Relaxed structures: Zn0.5Cd0.5Se/Cd0.625Mg0.375S on Zn0.75Cd0.25Se(001)

Each layer is strained to the substrate's lattice, and an alloy is one quasirandom cell.

Bulk Cd0.625Mg0.375S, strained in its (001) plane (10 Cd, 6 Mg and 16 S atoms), relaxed in r2SCAN+rVV10:
32
Lattice="8.1515 0 0 0 8.1515 0 0 0 11.6074" pbc="T T T"
Cd 4.095 0 0.678
Cd 8.15 0 0.689
Mg 4.079 4.076 0.694
Cd 8.136 4.075 0.702
S 2.093 4.075 2.115
S 6.045 4.075 2.135
S 2.048 -0.001 2.177
S 6.12 -0.001 2.201
Cd 2.061 2.057 3.662
Cd 6.096 2.058 3.663
Cd 2.061 6.093 3.662
Cd 6.096 6.092 3.662
S 8.15 2.1 5.139
S 8.15 6.051 5.139
S 4.082 2.042 5.203
S 4.082 6.109 5.203
Mg 4.086 0 6.55
Cd 8.113 0 6.565
Mg 4.103 4.076 6.568
Mg 8.127 4.076 6.57
S 2.092 -0.001 7.941
S 2.041 4.075 7.875
S 6.035 0.002 8.039
S 6.114 4.079 7.981
Cd 2.061 2.059 9.41
Mg 6.093 2.056 9.385
Cd 2.061 6.092 9.41
Mg 6.094 6.101 9.386
S 8.092 2.039 10.794
S 8.093 6.112 10.795
S 4.141 2.104 10.862
S 4.141 6.048 10.862

A superlattice of the two layers (29 Cd, 7 Mg, 24 S, 24 Se and 12 Zn atoms), relaxed in r2SCAN:
96
Lattice="8.1515 0 0 0 8.1515 0 0 0 35.4817" pbc="T T T"
Zn 0.028 0.024 0.815
Cd 0.032 4.067 0.847
Cd 4.038 0.014 0.874
Cd 4.036 4.059 0.872
Se 6.237 0.098 2.296
Se 6.118 3.982 2.444
Se 1.904 8.15 2.403
Se 2.027 4.087 2.549
Zn 2.001 2.001 3.832
Zn 6.161 1.994 3.832
Zn 1.989 6.162 3.852
Cd 6.158 6.165 3.884
Se 4.078 1.92 5.145
Se 0.007 2.031 5.274
Se 3.95 6.223 5.292
Se 0.126 6.106 5.421
Zn 0.035 0.037 6.709
Zn 4.031 0.045 6.706
Zn 0.042 4.022 6.723
Cd 4.028 4.023 6.724
Se 6.111 0.007 8.007
Se 2.032 0.118 8.139
Se 6.23 4.077 8.149
Se 1.913 3.957 8.286
Zn 1.992 1.984 9.717
Cd 6.172 1.99 9.731
Cd 1.991 6.163 9.712
Cd 6.18 6.172 9.721
Se 3.962 2.022 11.136
Se 0.128 1.896 11.302
Se 4.083 6.112 11.277
Se 0.012 6.245 11.445
Cd 0.049 4.027 12.834
Cd 4.015 4.018 12.834
Zn 0.055 0.043 12.913
Cd 4.031 0.041 12.856
Se 6.208 0.134 14.322
Se 6.106 3.951 14.397
Se 1.957 0.005 14.472
Se 2.035 4.074 14.548
Cd 6.111 6.14 15.828
Zn 2.036 2.022 15.886
Zn 6.12 2.023 15.872
Zn 2.031 6.132 15.88
Se 8.148 2.031 17.249
Se 4.083 2.067 17.252
Se 0.093 6.122 17.343
Se 3.974 6.073 17.349
Cd 0.024 0.03 18.945
Cd 4.057 0.024 18.903
Cd 0.018 4.047 18.933
Mg 4.052 4.045 18.879
S 6.033 4.067 20.3
S 6.106 0.004 20.393
S 2.116 4.051 20.359
S 2.051 0.017 20.452
Cd 6.09 6.084 21.841
Cd 2.063 2.063 21.931
Cd 6.091 2.064 21.857
Cd 2.06 6.084 21.883
S 8.133 6.044 23.335
S 4.104 2.041 23.425
S 8.126 2.105 23.356
S 4.094 6.109 23.403
Mg 4.104 8.145 24.745
Mg 4.108 4.081 24.755
Mg 8.12 4.081 24.77
Cd 8.11 8.144 24.765
S 2.044 4.077 26.041
S 2.105 0 26.12
S 6.033 -0.001 26.239
S 6.108 4.078 26.162
Cd 2.073 2.066 27.581
Mg 6.086 2.063 27.558
Cd 2.073 6.087 27.581
Mg 6.086 6.091 27.557
S 8.088 2.053 28.937
S 8.088 6.103 28.931
S 4.147 2.129 29.042
S 4.149 6.025 29.037
Cd 8.129 -0.001 30.408
Cd 4.107 8.15 30.419
Mg 4.096 4.08 30.512
Cd 8.122 4.081 30.454
S 2.067 4.093 31.877
S 6.075 4.083 31.949
S 2.034 8.14 31.868
S 6.126 8.149 31.942
Cd 2.017 2.031 33.35
Cd 6.143 2.031 33.438
Cd 2.011 6.127 33.4
Cd 6.14 6.126 33.453
S 4.047 2.041 34.844
S 0.039 1.933 34.936
S 4.058 6.11 34.882
S 0.018 6.23 34.977
